Relaxed structures: Pnma Cr3C(011) on Cc Cu2SnS3(010)

2 cells of Cr3C(011) on 2 of Cu2SnS3(010), with [01-1] along [101]; the film is strained by +4.3% and −3.8% in the plane and +0.4% along its normal. The learned potential PET-MAD placed the film on the substrate, for up to three pairs of terminations. DFT then relaxed up to 6 Å on each side of the interface, with the rest of the substrate held and the rest of the film rigid, and the same atoms of each slab alone.

The interface (C32Cr96Cu32S48Sn16), relaxed in r2SCAN+rVV10:
224
Lattice="-4.3878 6.2501 0 -8.8374 -6.2501 0 0 0 50.4" pbc="T T F"
S -7.597 -0.4 6.61
S -0.985 -0.4 6.61
Cu -9.453 -0.398 7.595
Cu -2.84 -0.398 7.595
Sn -8.854 -6.187 8.69
Sn -6.629 0.063 8.69
S -8.769 -3.705 8.842
S -6.544 2.545 8.842
S -10.976 -0.795 9.009
S -4.363 -0.795 9.009
Cu -10.746 -2.948 9.498
Cu -8.521 3.302 9.498
S -7.689 -0.648 10.906
S -1.076 -0.648 10.906
Cu -9.883 -0.013 10.863
Cu -3.27 -0.013 10.863
Sn -7.655 -3.153 10.969
S -9.787 2.267 10.95
S -3.174 2.267 10.95
Sn -5.431 3.097 10.969
S -11.055 -0.787 12.65
S -4.442 -0.787 12.65
Cu -8.784 -6.192 12.794
Cu -10.978 -3.067 12.765
Cu -4.365 -3.067 12.765
Cu -6.559 0.058 12.794
S -8.861 -3.912 12.909
S -6.636 2.338 12.909
S -5.551 -3.786 14.612
Sn -9.836 -0.037 14.577
Sn -3.223 -0.037 14.577
S -3.326 2.465 14.612
Cu -7.748 -3.054 14.711
S -7.548 -0.773 14.673
Cu -5.523 3.196 14.711
S -5.324 5.477 14.673
Cu -8.861 -6.179 16.581
S -8.661 -3.898 16.619
Cu -6.636 0.071 16.581
S -6.436 2.352 16.619
Sn -10.948 -3.162 16.715
S -11.052 -0.66 16.68
S -4.439 -0.661 16.68
Sn -8.724 3.088 16.715
S -7.748 -0.787 18.383
S -1.136 -0.787 18.383
Cu -7.671 -3.067 18.498
Cu -9.865 0.058 18.527
Cu -3.253 0.058 18.527
Cu -5.447 3.183 18.498
S -5.554 -3.912 18.642
S -3.33 2.338 18.642
S -8.858 -3.785 20.345
Sn -13.142 -0.037 20.309
Sn -6.53 -0.037 20.309
S -6.633 2.465 20.345
Cu -11.054 -3.054 20.444
Cu -4.442 -3.054 20.444
S -10.855 -0.773 20.406
S -4.242 -0.773 20.406
Cu -9.942 0.071 22.314
Cu -3.33 0.071 22.314
Sn -7.642 -3.162 22.448
S -7.745 -0.661 22.413
S -1.133 -0.66 22.413
S -9.742 2.352 22.352
S -3.13 2.352 22.352
Sn -5.417 3.088 22.448
S -11.055 -0.787 24.116
S -4.442 -0.787 24.116
Cu -10.978 -3.067 24.231
Cu -4.365 -3.067 24.231
Cu -8.784 -6.192 24.26
Cu -6.559 0.058 24.26
S -6.68 2.312 24.361
S -8.826 -3.867 24.456
Cu -5.39 3.442 25.827
S -1.368 -0.622 25.908
Sn -9.654 -0.186 25.984
S -3.377 2.506 25.994
S -9.841 2.318 26.102
Cu -7.63 -3.146 26.337
S -7.296 -0.828 26.278
Sn -3.757 0.035 26.338
Cu -9.025 -5.661 27.351
S -11.575 -0.858 27.425
Cu -5.86 0.06 28.066
S -6.453 2.258 28.444
Sn -2.903 3.083 28.426
S -8.37 -3.879 28.523
Sn -9.053 2.064 28.506
S -4.547 -1.745 29.069
S -1.286 -0.704 29.125
S -8.838 -0.817 29.278
Cu -3.92 0.939 29.45
Cu -11.973 -0.11 29.464
Cr -9.941 -3.959 30.215
Cr -5.27 3.689 30.305
Cr -7.419 -4.116 30.543
Cr -10.329 -1.751 30.649
Cr -2.952 -1.076 30.634
Cr -9.824 0.823 30.612
Cr -6.1 1.502 30.561
Cr -5.604 -0.74 30.748
Cr -5 -3.043 31.223
Cr -0.707 -0.034 31.236
C -2.49 0.856 31.177
C -7.936 1.6 31.246
Cr -3.377 2.745 31.214
C -3.456 4.695 31.234
C -6.916 -2.399 31.298
Cr -7.889 -0.441 31.255
Cr -11.581 0.097 31.996
Cr -7.115 3.247 32.031
C -8.632 -4.62 32.123
Cr -8.738 -2.605 32.073
Cr -4.251 0.595 32.055
C -5.241 2.459 32.182
C -4.192 -1.441 32.317
C -9.704 -0.66 32.35
Cr -9.081 1.264 32.829
Cr -1.743 1.766 32.771
Cr -4.705 4.368 32.754
Cr -6.214 -1.434 32.882
Cr -6.758 -3.864 33.043
Cr -6.56 0.966 33.044
Cr -11.018 -2.139 33.119
Cr -2.366 -0.742 33.119
Cr -8.727 -5.852 33.813
Cr -4.01 2.154 33.819
Cr -4.282 -2.751 33.877
Cr -8.438 -0.977 33.883
Cr -8.996 -3.538 34.322
Cr -4.578 -0.397 34.316
Cr -10.559 0.067 34.31
Cr -6.113 3.171 34.31
C -6.616 -0.308 34.69
C -9.946 2.011 34.684
C -2.202 2.802 34.681
C -5.502 5.139 34.675
Cr -6.535 -2.351 35.022
Cr -2.113 0.789 34.993
Cr -8.069 1.245 35.003
Cr -3.657 4.377 34.994
Cr -7.327 -4.531 35.73
Cr -10.162 -1.861 35.734
Cr -2.909 -1.406 35.73
Cr -5.743 1.264 35.734
C -8.319 -2.603 36.023
C -11.632 -0.283 36.011
C -3.901 0.522 36.023
C -7.213 2.842 36.011
Cr -4.852 -3.312 36.404
Cr -7.691 -0.665 36.422
Cr -0.433 -0.187 36.404
Cr -3.273 2.46 36.422
Cr -9.502 -4.118 36.875
Cr -5.083 -0.993 36.875
Cr -9.835 0.37 36.867
Cr -5.416 3.495 36.867
Cr -7.023 -2.97 37.559
Cr -11.767 -1.606 37.55
Cr -2.604 0.155 37.559
Cr -7.348 1.519 37.55
Cr -9.162 -1.934 38.002
Cr -12.004 0.712 38.023
Cr -4.744 1.191 38.002
Cr -7.585 3.837 38.023
C -5.226 -2.315 38.415
C -8.534 0.007 38.398
C -0.807 0.81 38.415
C -4.115 3.132 38.398
Cr -6.696 -0.742 38.693
Cr -9.523 1.934 38.695
Cr -2.277 2.383 38.693
Cr -5.104 5.059 38.695
Cr -8.755 -3.855 39.394
Cr -4.337 -0.73 39.394
Cr -10.322 -0.294 39.388
Cr -5.904 2.831 39.388
C -10.216 -2.294 39.75
C -5.797 0.831 39.75
C -6.916 -4.635 39.754
C -2.497 -1.51 39.754
Cr -6.279 -2.689 40.139
Cr -1.86 0.436 40.139
Cr -7.839 0.88 40.132
Cr -3.421 4.005 40.132
Cr -8.41 -1.643 40.6
Cr -12.524 0.127 40.604
Cr -3.991 1.482 40.6
Cr -8.106 3.252 40.604
Cr -10.295 -3.646 41.293
Cr -5.876 -0.52 41.293
Cr -10.007 1.233 41.291
Cr -5.588 4.358 41.291
Cr -7.754 -3.894 41.642
Cr -10.632 -1.249 41.634
Cr -3.336 -0.769 41.642
Cr -6.213 1.876 41.634
C -7.177 -1.972 42.2
C -2.758 1.153 42.2
C -8.211 1.97 42.198
C -3.792 5.096 42.198
Cr -5.273 -2.749 42.475
Cr -8.126 -0.09 42.47
Cr -0.854 0.376 42.475
Cr -3.708 3.035 42.47
Cr -9.059 -2.225 43.168
Cr -11.759 0.536 43.173
Cr -4.64 0.9 43.168
Cr -7.34 3.661 43.173
C -8.869 -4.253 43.318
C -4.45 -1.128 43.318
C -9.924 -0.329 43.314
C -5.506 2.796 43.314
Cr -6.379 -0.897 43.749
Cr -9.485 1.57 43.746
Cr -1.961 2.228 43.749
Cr -5.066 4.695 43.746
Cr -7.061 -3.391 43.852
Cr -11.345 -1.744 43.855
Cr -2.642 -0.266 43.852
Cr -6.926 1.381 43.855
